Relaxed structures: I-43m Li3NbO4(110) on Fddd InOF(101)

2 cells of Li3NbO4(110) on 2 of InOF(101), with [001] along [010]; the film is strained by +5.0% and +0.4% in the plane and −0.7% along its normal. The learned potential PET-MAD placed the film on the substrate, for up to three pairs of terminations. DFT then relaxed up to 6 Å on each side of the interface, with the rest of the substrate held and the rest of the film rigid, and the same atoms of each slab alone.

The strained slab of I-43m Li3NbO4(110) alone (72 Li, 24 Nb and 96 O atoms), relaxed in r2SCAN+rVV10:
192
Lattice="0 8.3899 0 -12.4115 0 0 0 0 30.72" pbc="T T F"
O -12.405 3.421 6.688
O -9.369 3.421 6.686
O -6.199 7.616 6.688
O -3.163 7.615 6.686
Li -6.427 1.045 6.92
Li -2.933 1.045 6.918
Li -9.139 5.24 6.918
Li -0.222 5.24 6.92
Nb -10.886 3.334 7.691
Nb -4.68 7.529 7.691
O -4.68 1.143 7.93
O -10.886 5.337 7.93
Li -7.99 3.295 8.107
Li -1.372 3.295 8.109
Li -7.577 7.489 8.109
Li -1.784 7.489 8.107
O -10.886 1.306 8.19
O -7.834 1.256 8.163
O -1.526 1.254 8.163
O -7.732 5.449 8.163
O -4.68 5.5 8.19
O -1.629 5.451 8.163
Li -4.68 3.048 8.33
Li -10.886 7.243 8.33
O -6.204 3.404 9.44
O -3.155 3.405 9.439
O -12.41 7.599 9.44
O -9.361 7.6 9.438
Nb -9.162 1.097 9.472
Nb -0.198 1.097 9.471
Li -6.209 1.291 9.524
Li -3.154 1.288 9.52
O -12.275 3.204 9.489
O -9.498 3.204 9.488
Nb -6.403 5.292 9.471
Nb -2.957 5.292 9.472
Li -9.36 5.482 9.52
Li -0.003 5.485 9.523
O -6.069 7.398 9.489
O -3.292 7.399 9.488
O -10.884 1.298 10.831
O -4.679 5.493 10.831
O -4.68 1.083 10.911
O -7.948 1.206 10.921
O -1.409 1.206 10.922
Li -4.679 3.157 10.909
O -10.886 5.278 10.911
O -7.615 5.4 10.922
O -1.742 5.401 10.921
Li -10.884 7.351 10.909
Li -7.712 3.28 11.107
Li -1.644 3.28 11.105
Li -7.85 7.474 11.105
Li -1.506 7.475 11.107
Nb -10.885 3.402 11.155
Nb -4.679 7.597 11.155
Li -6.369 1.233 12.325
Li -2.985 1.23 12.324
O -12.346 3.281 12.345
O -9.422 3.284 12.344
Li -9.191 5.425 12.324
Li -0.163 5.428 12.325
O -6.14 7.476 12.345
O -3.216 7.479 12.344
Li -9.188 1.23 12.525
Li -0.165 1.233 12.526
O -6.141 3.281 12.506
O -3.214 3.285 12.505
Li -6.37 5.428 12.526
Li -2.982 5.424 12.525
O -12.347 7.476 12.506
O -9.42 7.48 12.505
Nb -4.678 3.419 13.688
Nb -10.884 7.614 13.688
Li -7.859 3.273 13.757
Li -1.492 3.267 13.755
Li -7.698 7.462 13.755
Li -1.654 7.468 13.757
O -10.884 1.091 13.915
O -4.678 5.286 13.915
O -7.645 1.216 13.955
O -1.711 1.218 13.954
O -4.676 1.289 14.026
Li -10.879 3.137 13.963
O -7.917 5.413 13.954
O -1.44 5.411 13.955
O -10.882 5.484 14.026
Li -4.673 7.332 13.963
Nb -6.394 1.078 15.36
Nb -2.963 1.074 15.36
Li -12.404 1.34 15.36
Li -9.368 1.337 15.361
O -6.04 3.201 15.36
O -3.327 3.194 15.36
O -12.402 3.401 15.361
O -9.363 3.397 15.361
Nb -9.169 5.269 15.36
Nb -0.189 5.273 15.36
Li -6.199 5.535 15.36
Li -3.162 5.532 15.361
O -12.245 7.396 15.36
O -9.533 7.389 15.36
O -6.196 7.596 15.361
O -3.157 7.592 15.361
O -4.675 1.289 16.692
O -10.881 5.484 16.692
O -10.884 1.089 16.804
O -7.641 1.218 16.77
O -1.712 1.217 16.767
Li -10.879 3.137 16.756
O -4.679 5.284 16.804
O -7.918 5.412 16.767
O -1.435 5.412 16.77
Li -4.673 7.332 16.756
Li -7.859 3.272 16.964
Li -1.491 3.269 16.967
Nb -4.679 3.419 17.033
Li -7.697 7.464 16.967
Li -1.653 7.467 16.964
Nb -10.885 7.614 17.033
Li -9.191 1.23 18.196
Li -0.163 1.233 18.197
O -6.14 3.281 18.216
O -3.216 3.284 18.215
Li -6.369 5.428 18.197
Li -2.985 5.425 18.196
O -12.346 7.476 18.216
O -9.422 7.479 18.215
Li -6.37 1.233 18.397
Li -2.982 1.23 18.397
O -12.347 3.281 18.378
O -9.42 3.285 18.377
Li -9.188 5.424 18.397
Li -0.165 5.428 18.397
O -6.141 7.476 18.378
O -3.214 7.48 18.377
Li -7.718 3.275 19.598
Li -1.639 3.275 19.601
Nb -10.884 3.405 19.566
Li -7.845 7.47 19.601
Li -1.512 7.47 19.598
Nb -4.678 7.6 19.566
O -4.679 1.086 19.805
O -7.943 1.209 19.792
O -1.413 1.204 19.792
Li -4.676 3.159 19.803
O -10.885 5.281 19.805
O -7.618 5.399 19.792
O -1.737 5.404 19.792
Li -10.882 7.354 19.803
O -10.882 1.298 19.889
O -4.676 5.493 19.889
Nb -9.155 1.092 21.239
Nb -0.199 1.089 21.239
Li -6.193 1.299 21.195
Li -3.162 1.292 21.194
O -12.271 3.196 21.231
O -9.499 3.2 21.23
Nb -6.405 5.284 21.239
Nb -2.949 5.287 21.239
Li -12.399 5.494 21.195
Li -9.368 5.487 21.194
O -6.065 7.391 21.231
O -3.293 7.395 21.23
O -6.201 3.399 21.274
O -3.148 3.4 21.274
O -12.406 7.594 21.274
O -9.354 7.595 21.274
Li -4.673 3.043 22.373
Li -10.879 7.238 22.373
O -1.528 1.25 22.55
O -10.883 1.3 22.532
O -7.827 1.256 22.549
O -7.733 5.445 22.55
O -4.678 5.495 22.532
O -1.621 5.451 22.549
Li -8.008 3.294 22.609
Li -1.349 3.291 22.604
Li -7.554 7.486 22.604
Li -1.802 7.489 22.609
O -4.678 1.147 22.792
O -10.883 5.342 22.792
Nb -10.884 3.325 23.035
Nb -4.678 7.52 23.035
Li -6.419 1.046 23.77
Li -2.937 1.043 23.772
Li -9.143 5.238 23.772
Li -0.213 5.241 23.77
O -12.405 3.428 24.034
O -9.366 3.425 24.038
O -6.2 7.623 24.034
O -3.16 7.62 24.038
